Relaxed surfaces of Cu2GeSe3 (Imm2)

Miller indices refer to the conventional cell with roughly a = 4.0 Å, b = 11.7 Å, c = 5.5 Å. A slab's termination, or an adsorbate's site, needn't be the most stable one. Unless it was free, the lattice is the bulk crystal's, which may come from another functional.

A (010) slab (4 Cu, 2 Ge and 6 Se atoms), relaxed in r2SCAN:
12
Lattice="3.9858 0 0 0 5.5373 0 0 0 23.9873" pbc="T T F"
Se 0 1.43 7.014
Cu 1.993 2.48 7.643
Ge 0 0.249 9.032
Se 1.993 4.282 9.105
Cu 1.993 2.823 11.036
Se 0 1.517 11.054
Se 1.993 4.285 12.933
Cu 0 0.055 12.951
Se 0 1.513 14.882
Ge 1.993 3.018 14.956
Cu 0 5.249 16.344
Se 1.993 4.198 16.973

A (010) slab with O added as an adsorbate (8 Cu, 4 Ge, 1 O and 12 Se atoms), relaxed in r2SCAN with the first 16 atoms held:
25
Lattice="3.9858 5.5373 0 -3.9858 5.5373 0 0 0 23.9873" pbc="T T F"
Se 0 1.43 5.764
Se 0 6.967 5.764
Cu -1.993 8.017 6.393
Cu 1.993 8.017 6.393
Ge 0 0.249 7.782
Ge 0 5.787 7.782
Se -1.993 4.282 7.855
Se 1.993 4.282 7.855
Se 0 1.517 9.804
Cu -1.993 2.823 9.786
Cu 1.993 2.823 9.786
Se 0 7.054 9.804
Cu 0 0.055 11.701
Se -1.993 4.285 11.683
Se 1.993 4.285 11.683
Cu 0 5.592 11.701
Se 0.03 1.466 13.625
Ge -1.993 2.871 13.628
Se -0.03 7.004 13.625
Ge 1.993 3.04 13.7
O -1.993 3.204 15.383
Cu 0.057 5.443 15.357
Cu -0.057 10.98 15.357
Se 1.993 4.184 15.744
Se -1.993 4.838 16.252

A (010) slab with O added as an adsorbate (8 Cu, 4 Ge, 1 O and 12 Se atoms), relaxed in r2SCAN with the first 16 atoms held:
25
Lattice="3.9858 5.5373 0 -3.9858 5.5373 0 0 0 23.9873" pbc="T T F"
Se 0 1.43 5.764
Se 0 6.967 5.764
Cu -1.993 8.017 6.393
Cu 1.993 8.017 6.393
Ge 0 0.249 7.782
Ge 0 5.787 7.782
Se -1.993 4.282 7.855
Se 1.993 4.282 7.855
Se 0 1.517 9.804
Cu -1.993 2.823 9.786
Cu 1.993 2.823 9.786
Se 0 7.054 9.804
Cu 0 0.055 11.701
Se -1.993 4.285 11.683
Se 1.993 4.285 11.683
Cu 0 5.592 11.701
Se -0.128 1.648 13.449
Se 0.128 7.186 13.449
Ge -1.993 3.091 13.719
Ge 1.993 2.841 14.187
Cu -3.655 5.704 15.242
Cu -0.331 5.704 15.242
O -1.993 6.875 15.244
Se 1.993 4.74 15.639
Se -1.993 4.007 15.854

A (010) slab with O added as an adsorbate (8 Cu, 4 Ge, 1 O and 12 Se atoms), relaxed in r2SCAN with the first 16 atoms held:
25
Lattice="3.9858 5.5373 0 -3.9858 5.5373 0 0 0 23.9873" pbc="T T F"
Se 0 1.43 5.764
Se 0 6.967 5.764
Cu -1.993 8.017 6.393
Cu 1.993 8.017 6.393
Ge 0 0.249 7.782
Ge 0 5.787 7.782
Se -1.993 4.282 7.855
Se 1.993 4.282 7.855
Se 0 1.517 9.804
Cu -1.993 2.823 9.786
Cu 1.993 2.823 9.786
Se 0 7.054 9.804
Cu 0 0.055 11.701
Se -1.993 4.285 11.683
Se 1.993 4.285 11.683
Cu 0 5.592 11.701
Se 0.015 1.502 13.651
Ge -1.993 2.991 13.711
Ge 1.993 3.088 13.732
Se -0.015 7.039 13.651
Cu -0.111 5.302 15.191
Cu 0.111 10.839 15.191
Se -1.993 4.078 15.795
Se 1.993 4.467 15.843
O 1.993 3.325 17.047

A (010) slab with OH added as an adsorbate (8 Cu, 4 Ge, 1 H, 1 O and 12 Se atoms), relaxed in r2SCAN with the first 16 atoms held:
26
Lattice="3.9858 5.5373 0 -3.9858 5.5373 0 0 0 23.9873" pbc="T T F"
Se 0 1.43 5.764
Se 0 6.967 5.764
Cu -1.993 8.017 6.393
Cu 1.993 8.017 6.393
Ge 0 0.249 7.782
Ge 0 5.787 7.782
Se -1.993 4.282 7.855
Se 1.993 4.282 7.855
Se 0 1.517 9.804
Cu -1.993 2.823 9.786
Cu 1.993 2.823 9.786
Se 0 7.054 9.804
Cu 0 0.055 11.701
Se -1.993 4.285 11.683
Se 1.993 4.285 11.683
Cu 0 5.592 11.701
Se 0.032 1.662 13.364
Se -0.039 7.119 13.631
Ge 1.989 3.027 13.687
Ge -2.007 3.068 14.158
Cu -0.279 5.289 15.108
Cu 3.487 5.81 15.225
Se 1.739 4.197 15.688
O 2.417 7.461 15.652
Se -2.444 4.778 15.793
H 1.839 7.628 16.408

A (010) slab with OH added as an adsorbate (8 Cu, 4 Ge, 1 H, 1 O and 12 Se atoms), relaxed in r2SCAN with the first 16 atoms held:
26
Lattice="3.9858 5.5373 0 -3.9858 5.5373 0 0 0 23.9873" pbc="T T F"
Se 0 1.43 5.764
Se 0 6.967 5.764
Cu -1.993 8.017 6.393
Cu 1.993 8.017 6.393
Ge 0 0.249 7.782
Ge 0 5.787 7.782
Se -1.993 4.282 7.855
Se 1.993 4.282 7.855
Se 0 1.517 9.804
Cu -1.993 2.823 9.786
Cu 1.993 2.823 9.786
Se 0 7.054 9.804
Cu 0 0.055 11.701
Se -1.993 4.285 11.683
Se 1.993 4.285 11.683
Cu 0 5.592 11.701
Se 0.011 1.541 13.542
Ge 2.005 2.99 13.678
Se 0.014 7.039 13.657
Ge -1.992 3.048 13.779
Cu -0.083 5.22 15.157
Cu 3.75 5.686 15.54
Se 1.893 4.096 15.72
Se -2.221 4.43 15.684
O 2.746 7.091 16.218
H 2.131 6.864 16.924

A (010) slab (8 Cu, 4 Ge and 12 Se atoms), relaxed in r2SCAN with the first 16 atoms held:
24
Lattice="3.9858 5.5373 0 -3.9858 5.5373 0 0 0 23.9873" pbc="T T F"
Se 0 1.43 5.764
Se 0 6.967 5.764
Cu -1.993 8.017 6.393
Cu 1.993 8.017 6.393
Ge 0 0.249 7.782
Ge 0 5.787 7.782
Se -1.993 4.282 7.855
Se 1.993 4.282 7.855
Se 0 1.517 9.804
Cu -1.993 2.823 9.786
Cu 1.993 2.823 9.786
Se 0 7.054 9.804
Cu 0 0.055 11.701
Se -1.993 4.285 11.683
Se 1.993 4.285 11.683
Cu 0 5.592 11.701
Se -0.003 1.517 13.634
Se -0.002 7.05 13.638
Ge -1.997 3.019 13.707
Ge 1.991 3.017 13.705
Cu -0.001 5.245 15.101
Cu -0.003 10.786 15.094
Se -1.997 4.197 15.724
Se 1.992 4.196 15.725

A (010) slab (8 Cu, 4 Ge and 12 Se atoms), relaxed in HSE06+D4 with the first 16 atoms held:
24
Lattice="3.9858 5.5373 0 -3.9858 5.5373 0 0 0 23.9873" pbc="T T F"
Se 0 1.43 5.764
Se 0 6.967 5.764
Cu -1.993 8.017 6.393
Cu 1.993 8.017 6.393
Ge 0 0.249 7.782
Ge 0 5.787 7.782
Se -1.993 4.282 7.855
Se 1.993 4.282 7.855
Se 0 1.517 9.804
Cu -1.993 2.823 9.786
Cu 1.993 2.823 9.786
Se 0 7.054 9.804
Cu 0 0.055 11.701
Se -1.993 4.285 11.683
Se 1.993 4.285 11.683
Cu 0 5.592 11.701
Se 0 1.572 13.603
Se 0 7.11 13.603
Ge -1.993 3.048 13.667
Ge 1.993 3.048 13.667
Cu 0 5.286 15.071
Cu 0 10.823 15.071
Se -1.993 4.18 15.679
Se 1.993 4.18 15.679

A (010) slab with O added as an adsorbate (8 Cu, 4 Ge, 1 O and 12 Se atoms), relaxed in HSE06+D4 with the first 16 atoms held:
25
Lattice="3.9858 5.5373 0 -3.9858 5.5373 0 0 0 23.9873" pbc="T T F"
Se 0 1.43 5.764
Se 0 6.967 5.764
Cu -1.993 8.017 6.393
Cu 1.993 8.017 6.393
Ge 0 0.249 7.782
Ge 0 5.787 7.782
Se -1.993 4.282 7.855
Se 1.993 4.282 7.855
Se 0 1.517 9.804
Cu -1.993 2.823 9.786
Cu 1.993 2.823 9.786
Se 0 7.054 9.804
Cu 0 0.055 11.701
Se -1.993 4.285 11.683
Se 1.993 4.285 11.683
Cu 0 5.592 11.701
Se 0.026 1.536 13.575
Ge -1.993 2.907 13.58
Se -0.026 7.073 13.575
Ge 1.993 3.066 13.661
O -1.993 3.256 15.314
Cu 0.089 5.484 15.3
Cu 3.896 5.484 15.3
Se 1.993 4.16 15.699
Se -1.993 4.886 16.163

A (010) slab with OH added as an adsorbate (8 Cu, 4 Ge, 1 H, 1 O and 12 Se atoms), relaxed in HSE06+D4 with the first 16 atoms held:
26
Lattice="3.9858 5.5373 0 -3.9858 5.5373 0 0 0 23.9873" pbc="T T F"
Se 0 1.43 5.764
Se 0 6.967 5.764
Cu -1.993 8.017 6.393
Cu 1.993 8.017 6.393
Ge 0 0.249 7.782
Ge 0 5.787 7.782
Se -1.993 4.282 7.855
Se 1.993 4.282 7.855
Se 0 1.517 9.804
Cu -1.993 2.823 9.786
Cu 1.993 2.823 9.786
Se 0 7.054 9.804
Cu 0 0.055 11.701
Se -1.993 4.285 11.683
Se 1.993 4.285 11.683
Cu 0 5.592 11.701
Se 0.037 1.766 13.279
Se -0.055 7.192 13.562
Ge 1.993 3.07 13.658
Ge -2.055 3.124 13.96
Cu -0.238 5.327 15.026
Cu 3.439 5.864 15.076
O 2.355 7.525 15.464
Se -2.456 4.809 15.575
Se 1.762 4.212 15.656
H 1.715 7.643 16.175
